Relaxed surfaces of NbSnFe (F-43m)

Miller indices refer to the conventional cell with roughly a = 6.0 Å. A slab's termination, or an adsorbate's site, needn't be the most stable one. Unless it was free, the lattice is the bulk crystal's, which may come from another functional.

A (100) slab (8 Fe, 8 Nb and 8 Sn atoms, net moment 7.9 μB), relaxed in r2SCAN:
24
Lattice="6.0339 0 0 0 6.0339 0 0 0 26.8478" pbc="T T F"
Fe 1.508 4.525 7.512
Sn 3.101 0.084 8.826
Sn 5.95 2.933 8.826
Nb 2.969 3.065 9.005
Nb 0.048 5.986 9.005
Fe 1.508 1.508 10.382
Fe 4.525 4.525 10.382
Nb 0.006 3.023 11.897
Nb 3.011 6.028 11.897
Sn 6.032 0.002 11.952
Sn 3.019 3.015 11.952
Fe 4.525 1.508 13.424
Fe 1.508 4.525 13.423
Sn 0.002 3.019 14.896
Sn 3.015 6.032 14.896
Nb 6.028 0.006 14.951
Nb 3.023 3.011 14.951
Fe 1.508 1.508 16.466
Fe 4.525 4.525 16.466
Nb 3.065 0.048 17.843
Nb 5.986 2.969 17.843
Sn 2.933 3.101 18.022
Sn 0.084 5.95 18.022
Fe 4.525 1.508 19.336

A (100) slab (4 Fe, 4 Nb and 4 Sn atoms, net moment 4.4 μB), relaxed in r2SCAN with the first 6 atoms held:
12
Lattice="4.2666 0 0 0 4.2666 0 0 0 25.3393" pbc="T T F"
Fe 2.133 0 10.407
Nb 0 0 11.915
Sn 2.133 2.133 11.915
Fe 0 2.133 13.424
Sn 0 0 14.932
Nb 2.133 2.133 14.932
Fe 0 2.133 7.366
Sn 0 0 8.863
Nb 2.133 2.133 8.961
Fe 2.133 0 16.496
Nb 0 0 17.847
Sn 2.133 2.133 18.035

A (111) slab (4 Fe, 4 Nb and 4 Sn atoms, net moment 4 μB), relaxed in r2SCAN with the first 6 atoms held:
12
Lattice="4.2666 0 0 -2.1333 3.695 0 0 0 26.9728" pbc="T T F"
Sn 2.133 1.232 10.874
Fe 0 0 11.745
Nb 0 2.463 12.616
Sn 0 0 14.357
Fe 0 2.463 15.228
Nb 2.133 1.232 16.099
Sn 0 2.463 7.535
Fe 2.133 1.232 8.267
Nb 0 0 9.154
Sn 0 2.463 17.838
Fe 2.133 1.232 18.761
Nb 0 0 19.459

A (110) slab (5 Fe, 5 Nb and 5 Sn atoms, net moment 5.7 μB), relaxed in r2SCAN:
15
Lattice="4.2666 0 0 0 6.0339 0 0 0 23.3132" pbc="T T F"
Sn 0 3.056 7.272
Fe 2.133 1.497 7.377
Nb 0 5.945 7.559
Nb 2.133 3.007 9.515
Fe 0 4.547 9.502
Sn 2.133 0.004 9.572
Nb 0 0.038 11.657
Fe 2.133 1.533 11.657
Sn 0 3.045 11.657
Sn 2.133 0.004 13.742
Nb 2.133 3.007 13.798
Fe 0 4.547 13.811
Nb 0 5.945 15.755
Fe 2.133 1.497 15.936
Sn 0 3.056 16.041

A (331) slab (8 Fe, 8 Nb and 8 Sn atoms, net moment 10.3 μB), relaxed in r2SCAN with the first 10 atoms held:
24
Lattice="4.2666 0 0 2.1333 9.2989 0 0 0 25.162" pbc="T T F"
Fe 2.133 8.32 10.505
Nb 4.267 6.852 10.851
Sn 4.267 3.915 11.543
Fe 2.133 2.447 11.889
Nb 4.267 0.979 12.235
Sn 2.133 7.341 12.927
Fe 4.267 5.873 13.273
Nb 2.133 4.405 13.619
Sn 2.133 1.468 14.311
Fe 0 0 14.657
Sn 4.267 2.679 7.564
Fe 2.133 1.29 7.776
Nb 2.133 9.084 8.342
Sn 2.133 6.293 8.782
Fe 4.267 4.843 9.015
Nb 2.133 3.353 9.497
Sn 2.133 0.455 10.25
Nb 4.267 7.795 15.029
Sn 4.267 4.841 15.659
Fe 2.133 3.379 16.088
Nb 4.267 1.916 16.34
Sn 2.133 8.442 17.181
Nb 2.133 5.442 17.461
Fe 4.267 6.867 17.503
